Relaxed surfaces of Ba8O7 (Fm-3m)

Miller indices refer to the conventional cell with roughly a = 11.1 Å. A slab's termination, or an adsorbate's site, needn't be the most stable one. Unless it was free, the lattice is the bulk crystal's, which may come from another functional.

A (100) slab (16 Ba and 14 O atoms, net moment 0.3 μB), relaxed in r2SCAN+rVV10 with the first 15 atoms held:
30
Lattice="7.8118 0 0 0 7.8118 0 0 0 24.1523" pbc="T T F"
Ba 3.906 3.906 10.595
Ba 0 0 10.728
Ba 3.906 0 10.662
O 1.953 1.953 10.662
O 5.859 1.953 10.662
Ba 0 3.906 10.662
O 1.953 5.859 10.662
O 5.859 5.859 10.662
O 0 0 13.424
O 3.906 0 13.424
Ba 1.906 1.906 13.424
Ba 5.906 1.906 13.424
O 0 3.906 13.424
Ba 1.906 5.906 13.424
Ba 5.906 5.906 13.424
Ba 2.01 2.01 7.859
Ba 5.802 2.01 7.859
Ba 2.01 5.802 7.859
Ba 5.802 5.802 7.859
O 3.906 0 8.089
O 0 3.906 8.089
O 3.906 3.906 8.076
O 1.958 1.958 15.969
O 5.854 1.958 15.969
O 1.958 5.854 15.969
O 5.854 5.854 15.969
Ba 3.906 0 16.181
Ba 0 3.906 16.181
Ba 0 0 16.301
Ba 3.906 3.906 16.502

A (311) slab (32 Ba and 28 O atoms, net moment 3.8 μB), relaxed in r2SCAN+rVV10 with the first 19 atoms held:
60
Lattice="7.8118 0 0 -3.9059 12.9544 0 0 0 29.1439" pbc="T T F"
Ba 1.906 2.987 12.937
Ba 5.906 2.987 12.937
Ba 0 9.421 12.917
Ba 3.906 9.45 12.856
O 0 4.711 13.749
O 3.906 4.711 13.749
O -1.953 11.188 13.749
O 1.953 11.188 13.749
Ba 0 0 14.582
Ba -1.906 6.435 14.562
Ba 1.906 6.435 14.562
Ba 0 12.926 14.642
O 1.953 1.767 15.415
O 5.859 1.767 15.415
O 0 8.244 15.415
Ba 3.906 3.533 16.247
Ba 0 3.561 16.187
Ba -1.906 10.053 16.268
Ba 1.906 10.053 16.268
Ba 0.011 0.052 7.36
Ba 2.396 5.704 7.856
O 1.717 0.817 8.923
O 6.111 0.824 8.936
Ba 3.847 2.105 8.902
O 3.496 7.414 9.117
Ba 1.927 9.424 9.214
Ba -2.218 8.808 9.452
Ba -0.041 2.698 9.694
O 2.087 4.355 9.955
O 3.867 10.544 10.553
O 0.056 10.578 10.57
O 6.094 4.302 10.848
Ba -1.967 12.235 10.971
Ba 2.065 12.395 11.117
Ba 3.968 5.847 11.2
Ba 0.06 6.07 11.183
O -1.942 7.742 11.862
O 0.063 1.291 12.153
O 1.965 7.582 12.414
O -0.021 11.73 16.831
O 5.859 5.217 16.88
O 4 11.662 17.15
O 1.922 5.112 17.345
Ba 5.819 0.358 17.926
Ba -0.021 7.004 17.923
Ba 2.04 0.524 17.976
Ba 3.835 7.101 18.104
O 1.929 8.794 18.437
O 4.007 1.995 18.978
O -2.02 8.58 19.076
Ba 5.757 3.923 19.479
Ba 0.154 10.111 19.842
Ba 4.028 10.734 19.776
Ba 1.915 4.472 19.97
O -1.575 12.02 19.989
O -0.308 5.689 20.123
O 4.156 5.676 20.141
O 1.742 12.052 20.06
Ba 3.944 0.523 21.163
Ba -1.951 7.078 21.283
